Relaxed structures: Pm-3m ThTe(110) on Cmcm CaSO4(001)

4 cells of ThTe(110) on 4 of CaSO4(001), with [1-1-2] along [1-10]; the film is strained by +4.9% and −2.5% in the plane and −1.1% along its normal. The learned potential PET-MAD placed the film on the substrate, for up to three pairs of terminations. DFT then relaxed up to 6 Å on each side of the interface, with the rest of the substrate held and the rest of the film rigid, and the same atoms of each slab alone.

The interface (24 Ca, 96 O, 24 S, 20 Te and 20 Th atoms), relaxed in r2SCAN+rVV10:
184
Lattice="-9.2968 0 0 3.5684 -9.2339 0 0 0 48" pbc="T T F"
O -1.87 -8.361 7.44
O 2.778 -8.361 7.44
O -5.979 -3.744 7.44
O -1.33 -3.744 7.44
O -3.968 -7.781 8.557
O 0.68 -7.781 8.557
S -2.485 -7.666 8.57
S 2.164 -7.666 8.57
O -6.846 -6.206 8.552
O -2.198 -6.206 8.552
O -3.428 -3.164 8.557
O 1.22 -3.164 8.557
S -6.593 -3.049 8.57
S -1.944 -3.049 8.57
O -6.306 -1.589 8.552
O -1.658 -1.589 8.552
Ca -4.59 -5.302 8.661
Ca 0.058 -5.302 8.661
Ca -8.699 -0.685 8.661
Ca -4.05 -0.685 8.661
O -1.937 -8.275 9.816
O 2.712 -8.275 9.816
O -6.045 -3.658 9.816
O -1.397 -3.658 9.816
O -4.339 -5.573 10.928
O 0.31 -5.573 10.928
O -8.447 -0.956 10.928
O -3.799 -0.956 10.928
Ca -1.691 -8.547 12.105
Ca 2.958 -8.547 12.105
O -4.062 -7.676 12.12
O 0.586 -7.676 12.12
S -3.753 -6.232 12.117
S 0.896 -6.232 12.117
O -6.93 -6.093 12.121
O -2.282 -6.093 12.121
Ca -5.799 -3.93 12.105
Ca -1.151 -3.93 12.105
O -3.522 -3.06 12.12
O 1.126 -3.06 12.12
S -7.861 -1.615 12.117
S -3.213 -1.615 12.117
O -6.39 -1.476 12.121
O -1.742 -1.476 12.121
O -4.347 -5.563 13.293
O 0.302 -5.563 13.293
O -8.455 -0.946 13.293
O -3.807 -0.946 13.293
O -1.922 -8.288 14.42
O 2.727 -8.288 14.42
O -6.03 -3.671 14.42
O -1.382 -3.671 14.42
O -3.978 -7.765 15.599
O 0.671 -7.765 15.599
S -2.509 -7.628 15.599
S 2.139 -7.628 15.599
O -6.85 -6.185 15.599
O -2.202 -6.185 15.599
Ca -4.575 -5.307 15.599
Ca 0.074 -5.307 15.599
O -3.438 -3.148 15.599
O 1.211 -3.148 15.599
S -6.618 -3.011 15.599
S -1.969 -3.011 15.599
O -6.311 -1.568 15.599
O -1.662 -1.568 15.599
Ca -8.683 -0.69 15.599
Ca -4.035 -0.69 15.599
O -1.922 -8.288 16.779
O 2.727 -8.288 16.779
O -6.03 -3.671 16.779
O -1.382 -3.671 16.779
O -4.347 -5.563 17.905
O 0.302 -5.563 17.905
O -8.455 -0.946 17.905
O -3.807 -0.946 17.905
Ca -1.694 -8.544 19.085
Ca 2.955 -8.544 19.085
O -4.066 -7.666 19.085
O 0.582 -7.666 19.085
S -3.759 -6.223 19.085
S 0.889 -6.223 19.085
O -6.939 -6.086 19.085
O -2.291 -6.086 19.085
Ca -5.802 -3.927 19.085
Ca -1.154 -3.927 19.085
O -3.526 -3.049 19.085
O 1.122 -3.049 19.085
S -7.868 -1.606 19.085
S -3.219 -1.606 19.085
O -6.399 -1.469 19.085
O -1.751 -1.469 19.085
O -4.347 -5.563 20.265
O 0.302 -5.563 20.265
O -8.455 -0.946 20.265
O -3.807 -0.946 20.265
O -1.922 -8.288 21.391
O 2.727 -8.288 21.391
O -6.03 -3.671 21.391
O -1.382 -3.671 21.391
O -3.991 -7.765 22.549
Ca -4.587 -5.289 22.515
O 0.66 -7.766 22.578
S -2.52 -7.624 22.571
S 2.135 -7.621 22.578
O -6.868 -6.171 22.562
O -2.206 -6.178 22.568
Ca 0.069 -5.316 22.591
O -3.437 -3.134 22.584
O 1.189 -3.141 22.552
S -6.635 -3.009 22.568
S -1.965 -3.003 22.572
O -6.324 -1.563 22.575
O -1.659 -1.556 22.58
Ca -8.689 -0.672 22.576
Ca -4.051 -0.677 22.582
O -1.357 -3.671 23.746
O -1.949 -8.286 23.769
O 2.718 -8.266 23.778
O -6.066 -3.686 23.751
O -4.435 -5.708 24.696
O -8.493 -0.93 24.903
O -3.807 -0.832 24.925
O 0.399 -5.52 24.954
O -3.515 -3.113 25.762
S -3.808 -6.201 25.941
O -2.329 -6.049 25.911
O -6.324 -1.518 25.877
Ca -5.859 -3.961 26.032
Ca -1.188 -3.896 26.02
S -3.254 -1.677 26.008
S -7.794 -1.57 26.042
Ca 2.967 -8.584 26.139
Ca -1.711 -8.523 26.106
O -4.065 -7.66 26.09
O 1.106 -2.992 26.14
O -1.781 -1.497 26.081
O 0.491 -7.642 26.159
S 0.808 -6.199 26.204
O 2.274 -6.084 26.417
O -4.419 -5.433 27.018
O -8.173 -0.801 27.249
O 0.082 -5.515 27.306
O -3.92 -1.256 27.264
Te -6.936 -3.647 29.52
Te -0.63 -8.198 29.627
Th -0.751 -4.843 29.746
Th -3.877 -2.39 29.698
Te -0.969 -1.295 29.66
Th -7.33 -0.186 29.719
Th 2.541 -7.042 29.814
Te -3.729 -6.008 29.798
Th -2.173 -7.109 32.343
Th -5.393 -4.76 32.315
Te -2.361 -3.619 32.348
Th 0.67 -2.476 32.303
Te -5.584 -1.32 32.307
Th -2.535 -0.166 32.317
Te -5.223 -8.258 32.379
Te 0.859 -5.924 32.379
Te -0.577 -8.243 35.043
Th 2.464 -7.089 35.043
Te -3.793 -5.935 35.043
Th -0.753 -4.78 35.043
Te -7.009 -3.626 35.043
Th -3.969 -2.472 35.043
Te -0.929 -1.318 35.043
Th -7.185 -0.163 35.043
Te -5.226 -8.243 37.684
Th -2.187 -7.084 37.749
Te 0.854 -5.935 37.684
Th -5.404 -4.776 37.749
Te -2.362 -3.627 37.684
Th 0.677 -2.467 37.749
Te -5.578 -1.318 37.684
Th -2.539 -0.159 37.749
Th 2.462 -7.084 40.18
Th -0.755 -4.776 40.18
Th -3.971 -2.467 40.18
Th -7.187 -0.159 40.18
Te -0.578 -8.235 40.546
Te -3.794 -5.927 40.546
Te -7.01 -3.618 40.546
Te -0.93 -1.31 40.546

The strained slab of Pm-3m ThTe(110) alone (20 Te and 20 Th atoms), relaxed in r2SCAN+rVV10:
40
Lattice="-9.2968 0 0 3.5684 -9.2339 0 0 0 25.6" pbc="T T F"
Te -0.7 -8.069 7.305
Te -3.916 -5.761 7.305
Te -7.132 -3.452 7.305
Te -1.052 -1.144 7.305
Th -3.74 -9.225 7.601
Th 2.341 -6.917 7.601
Th -0.876 -4.608 7.601
Th -4.092 -2.3 7.601
Th 0.909 -9.224 10.067
Te -5.347 -8.07 10.12
Th -2.307 -6.915 10.067
Te 0.733 -5.762 10.12
Th -5.523 -4.607 10.067
Te -2.483 -3.453 10.12
Th 0.557 -2.299 10.067
Te -5.699 -1.145 10.12
Th -3.739 -9.225 12.8
Te -0.699 -8.071 12.8
Th 2.342 -6.916 12.8
Te -3.915 -5.762 12.8
Th -0.875 -4.608 12.8
Te -7.131 -3.454 12.8
Th -4.091 -2.299 12.8
Te -1.051 -1.145 12.8
Te -5.348 -8.071 15.442
Te 0.732 -5.762 15.442
Te -2.484 -3.454 15.442
Te -5.7 -1.145 15.442
Th 0.907 -9.22 15.506
Th -2.309 -6.912 15.506
Th -5.526 -4.603 15.506
Th 0.555 -2.295 15.506
Th -3.741 -9.22 17.937
Th 2.34 -6.912 17.937
Th -0.877 -4.603 17.937
Th -4.093 -2.295 17.937
Te -0.7 -8.063 18.304
Te -3.916 -5.754 18.304
Te -7.132 -3.446 18.304
Te -1.052 -1.137 18.304
